Relaxed surfaces of UPbO4 (Pbcm)

Miller indices refer to the conventional cell with roughly a = 5.5 Å, b = 7.9 Å, c = 8.2 Å. A slab's termination, or an adsorbate's site, needn't be the most stable one. Unless it was free, the lattice is the bulk crystal's, which may come from another functional.

A (100) slab (32 O, 8 Pb and 8 U atoms), relaxed in r2SCAN+rVV10:
48
Lattice="7.9344 0 0 0 8.1798 0 0 0 26.4296" pbc="T T F"
Pb 1.703 2.045 7.923
Pb 2.264 6.135 7.923
O 3.258 0.594 8.737
O 3.258 3.496 8.737
O 0.71 4.684 8.737
O 0.71 7.585 8.737
O 5.951 0 9.7
O 5.951 4.09 9.7
O 0.467 2.045 9.774
O 3.5 6.135 9.774
U 3.988 0.022 10.448
U 3.988 4.068 10.448
U 7.914 4.112 10.448
U 7.914 8.158 10.448
O 1.984 0 11.309
O 4.201 2.045 11.26
O 1.984 4.09 11.309
O 7.701 6.135 11.26
O 7.265 0.639 12.115
O 7.265 3.451 12.115
O 4.636 4.729 12.115
O 4.636 7.541 12.115
Pb 1.641 2.045 13.16
Pb 2.326 6.135 13.16
Pb 5.608 2.045 13.27
Pb 6.294 6.135 13.27
O 3.298 0.639 14.314
O 3.298 3.451 14.314
O 0.669 4.729 14.314
O 0.669 7.541 14.314
O 5.951 0 15.12
O 5.951 4.09 15.12
O 0.234 2.045 15.17
O 3.733 6.135 15.17
U 0.021 0.022 15.982
U 0.021 4.068 15.982
U 3.946 4.112 15.982
U 3.946 8.158 15.982
O 1.984 0 16.73
O 4.435 2.045 16.656
O 1.984 4.09 16.73
O 7.467 6.135 16.656
O 7.225 0.594 17.693
O 7.225 3.496 17.693
O 4.677 4.684 17.693
O 4.677 7.585 17.693
Pb 5.67 2.045 18.506
Pb 6.231 6.135 18.506

A (001) slab (32 O, 8 Pb and 8 U atoms), relaxed in r2SCAN+rVV10 with the first 18 atoms held:
48
Lattice="5.4749 0 0 0 7.9344 0 0 0 30.3768" pbc="T T F"
U 0 0 12.442
O 0.894 1.984 12.442
U 0 3.967 12.442
O 4.581 5.951 12.442
O 3.859 0.675 13.084
O 1.616 4.643 13.084
Pb 2.707 2.355 14.487
O 4.713 3.655 14.487
Pb 2.767 6.322 14.487
O 0.762 7.622 14.487
O 3.859 0.675 15.89
O 1.616 4.643 15.89
U 0 0 16.532
O 0.894 1.984 16.532
U 0 3.967 16.532
O 4.581 5.951 16.532
O 3.859 3.292 17.174
O 1.616 7.259 17.174
O 3.977 0.651 7.551
O 1.498 4.618 7.551
U 0.015 3.943 8.341
U 5.46 7.911 8.341
O 0.82 1.954 8.396
O 4.655 5.921 8.396
O 3.88 3.329 9.051
O 1.595 7.296 9.051
O 4.677 0.282 10.372
Pb 2.68 1.65 10.369
O 0.798 4.25 10.372
Pb 2.795 5.617 10.369
O 3.823 3.27 11.819
O 1.652 7.237 11.819
O 4.787 0.339 18.675
Pb 2.697 1.631 18.654
O 0.688 4.306 18.675
Pb 2.778 5.598 18.654
O 3.7 3.216 20.05
O 1.775 7.183 20.05
O 0.985 2.053 20.625
O 4.49 6.021 20.625
U 0.031 0.057 20.663
U 5.444 4.024 20.663
O 3.759 0.734 21.406
O 1.715 4.701 21.406
Pb 2.714 2.586 22.328
Pb 2.76 6.553 22.328
O 4.763 3.741 22.472
O 0.712 7.708 22.472

A (001) slab (32 O, 8 Pb and 8 U atoms), relaxed in r2SCAN+rVV10:
48
Lattice="5.4749 0 0 0 7.9344 0 0 0 31.7795" pbc="T T F"
O 0.485 4.214 7.864
Pb 2.544 5.19 8.065
O 1.415 7.308 8.796
O 3.665 3.273 9.132
O 4.465 6.058 9.633
U 5.398 0.029 9.713
U 5.363 3.98 9.727
O 0.743 1.923 9.903
O 1.659 4.81 10.247
O 3.772 0.623 10.448
Pb 2.643 2.368 11.629
O 4.681 3.772 11.745
O 0.707 7.576 11.733
Pb 2.735 6.315 11.832
O 1.619 4.644 13.149
O 3.822 0.735 13.21
U 5.46 0.013 13.814
O 0.871 2.002 13.795
U 5.459 3.981 13.841
O 4.571 5.957 13.87
O 1.633 7.239 14.438
O 3.82 3.318 14.517
O 4.727 0.316 15.886
Pb 2.712 1.631 15.851
O 0.748 4.284 15.894
Pb 2.763 5.598 15.929
O 3.841 3.272 17.341
O 1.655 7.285 17.262
U 0.016 0.014 17.939
O 0.904 1.99 17.91
U 0.015 3.98 17.966
O 4.604 5.97 17.985
O 3.855 0.677 18.63
O 1.652 4.702 18.57
Pb 2.74 2.348 19.948
O 4.768 3.609 20.046
O 0.794 7.739 20.034
Pb 2.832 6.335 20.151
O 1.703 4.591 21.331
O 3.816 0.842 21.533
O 4.732 5.891 21.876
U 0.112 0.013 22.053
O 1.01 2.091 22.146
U 0.077 3.996 22.067
O 1.81 7.24 22.648
O 4.06 3.34 22.983
Pb 2.931 1.222 23.715
O 4.99 0.246 23.915

A (100) slab (48 O, 12 Pb and 12 U atoms), relaxed in r2SCAN+rVV10 with the first 28 atoms held:
72
Lattice="7.9344 0 0 0 8.1798 0 0 0 31.9045" pbc="T T F"
Pb 1.613 2.045 13.185
Pb 5.58 2.045 13.245
Pb 2.355 6.135 13.185
Pb 6.322 6.135 13.245
O 3.292 0.642 14.336
O 3.292 3.448 14.336
O 0.675 4.732 14.336
O 0.675 7.538 14.336
O 5.951 0 15.058
O 5.951 4.09 15.058
O 0.313 2.045 15.19
O 3.655 6.135 15.19
U 0 0 15.952
U 3.967 0 15.952
U 0 4.09 15.952
U 3.967 4.09 15.952
O 4.28 2.045 16.714
O 7.622 6.135 16.714
O 1.984 0 16.846
O 1.984 4.09 16.846
O 7.259 0.642 17.568
O 7.259 3.448 17.568
O 4.643 4.732 17.568
O 4.643 7.538 17.568
Pb 1.613 2.045 18.66
Pb 5.58 2.045 18.72
Pb 2.355 6.135 18.66
Pb 6.322 6.135 18.72
Pb 1.707 2.045 7.914
Pb 2.26 6.135 7.914
O 3.258 0.593 8.73
O 3.258 3.497 8.73
O 0.709 4.683 8.73
O 0.709 7.587 8.73
O 5.951 0 9.702
O 5.951 4.09 9.702
O 0.467 2.045 9.763
O 3.5 6.135 9.763
U 3.985 0.019 10.442
U 3.985 4.071 10.442
U 7.917 4.109 10.442
U 7.917 8.161 10.442
O 4.203 2.045 11.243
O 7.698 6.135 11.243
O 1.984 0 11.3
O 1.984 4.09 11.3
O 7.271 0.638 12.116
O 7.271 3.452 12.116
O 4.63 4.728 12.116
O 4.63 7.542 12.116
O 3.304 0.638 19.788
O 3.304 3.452 19.788
O 0.663 4.728 19.788
O 0.663 7.542 19.788
O 5.951 0 20.605
O 5.951 4.09 20.605
O 0.236 2.045 20.661
O 3.731 6.135 20.661
U 0.017 0.019 21.462
U 0.017 4.071 21.462
U 3.95 4.109 21.462
U 3.95 8.161 21.462
O 4.434 2.045 22.142
O 7.468 6.135 22.142
O 1.984 0 22.203
O 1.984 4.09 22.203
O 7.225 0.593 23.175
O 7.225 3.497 23.175
O 4.676 4.683 23.175
O 4.676 7.587 23.175
Pb 5.674 2.045 23.99
Pb 6.228 6.135 23.99
